Relaxed crystal structures

Hf4MnSb2 (I4/mcm), relaxed in r2SCAN:
{"group": "I4/mcm", "cell": {"a": 10.852, "c": 5.266}, "sites": [["Hf", "16k", 0.0813, 0.1998, 0], ["Mn", "4a", 0, 0, 0.25], ["Sb", "8h", 0.145, 0.645, 0]]}

La2MnN4 (Pnma), relaxed in r2SCAN:
{"group": "Pnma", "cell": {"a": 7.284, "b": 5.518, "c": 9.99}, "sites": [["La", "4c", 0.653, 0.25, 0.424], ["La", "4c", 0.9885, 0.25, 0.6892], ["Mn", "4c", 0.2232, 0.25, 0.4231], ["N", "4c", 0.9899, 0.25, 0.414], ["N", "4c", 0.2999, 0.25, 0.5873], ["N", "8d", 0.3173, 0.9992, 0.3534]]}

V4MnFe2 (I4/mmm), relaxed in r2SCAN:
{"group": "I4/mmm", "cell": {"a": 2.979, "c": 20.494}, "sites": [["Mn", "2a", 0, 0, 0], ["V", "4e", 0, 0, 0.4275], ["Fe", "4e", 0, 0, 0.1432], ["V", "4e", 0, 0, 0.2863]]}

Cr4MnFe2 (I4/mmm), relaxed in r2SCAN:
{"group": "I4/mmm", "cell": {"a": 2.92, "c": 21.142}, "sites": [["Mn", "2a", 0, 0, 0], ["Cr", "4e", 0, 0, 0.4303], ["Fe", "4e", 0, 0, 0.1456], ["Cr", "4e", 0, 0, 0.2858]]}

V4MnFe2 (I4/mmm), relaxed in r2SCAN:
{"group": "I4/mmm", "cell": {"a": 2.932, "c": 20.474}, "sites": [["Mn", "2a", 0, 0, 0], ["V", "4e", 0, 0, 0.4295], ["V", "4e", 0, 0, 0.1469], ["Fe", "4e", 0, 0, 0.2859]]}

V4MnFe2 (C2/m), relaxed in r2SCAN:
{"group": "C2/m", "cell": {"a": 9.424, "b": 2.996, "c": 6.39, "beta": 96.44}, "sites": [["Mn", "2a", 0, 0, 0], ["Fe", "4i", 0.7191, 0, 0.1466], ["V", "4i", 0.4246, 0, 0.2776], ["V", "4i", 0.1432, 0, 0.4246]]}

V4MnFe2 (P4/mmm), relaxed in r2SCAN:
{"group": "P4/mmm", "cell": {"a": 2.948, "c": 20.646}, "sites": [["V", "1a", 0, 0, 0], ["Fe", "2h", 0.5, 0.5, 0.0723], ["V", "2g", 0, 0, 0.1425], ["Fe", "2h", 0.5, 0.5, 0.2151], ["V", "2g", 0, 0, 0.2841], ["V", "2h", 0.5, 0.5, 0.358], ["Mn", "2g", 0, 0, 0.4287], ["V", "1d", 0.5, 0.5, 0.5]]}

V4MnFe2 (Cmmm), relaxed in r2SCAN:
{"group": "Cmmm", "cell": {"a": 4.182, "b": 29.295, "c": 2.946}, "sites": [["V", "2a", 0, 0, 0], ["Fe", "4i", 0, 0.1427, 0], ["Fe", "4i", 0, 0.2858, 0], ["Mn", "4i", 0, 0.4277, 0], ["V", "4j", 0, 0.0734, 0.5], ["V", "4j", 0, 0.2145, 0.5], ["V", "4j", 0, 0.3561, 0.5], ["V", "2c", 0.5, 0, 0.5]]}

Cr4MnAl2 (I4/mmm), relaxed in r2SCAN:
{"group": "I4/mmm", "cell": {"a": 3.018, "c": 20.686}, "sites": [["Mn", "2a", 0, 0, 0], ["Cr", "4e", 0, 0, 0.43], ["Al", "4e", 0, 0, 0.143], ["Cr", "4e", 0, 0, 0.2817]]}
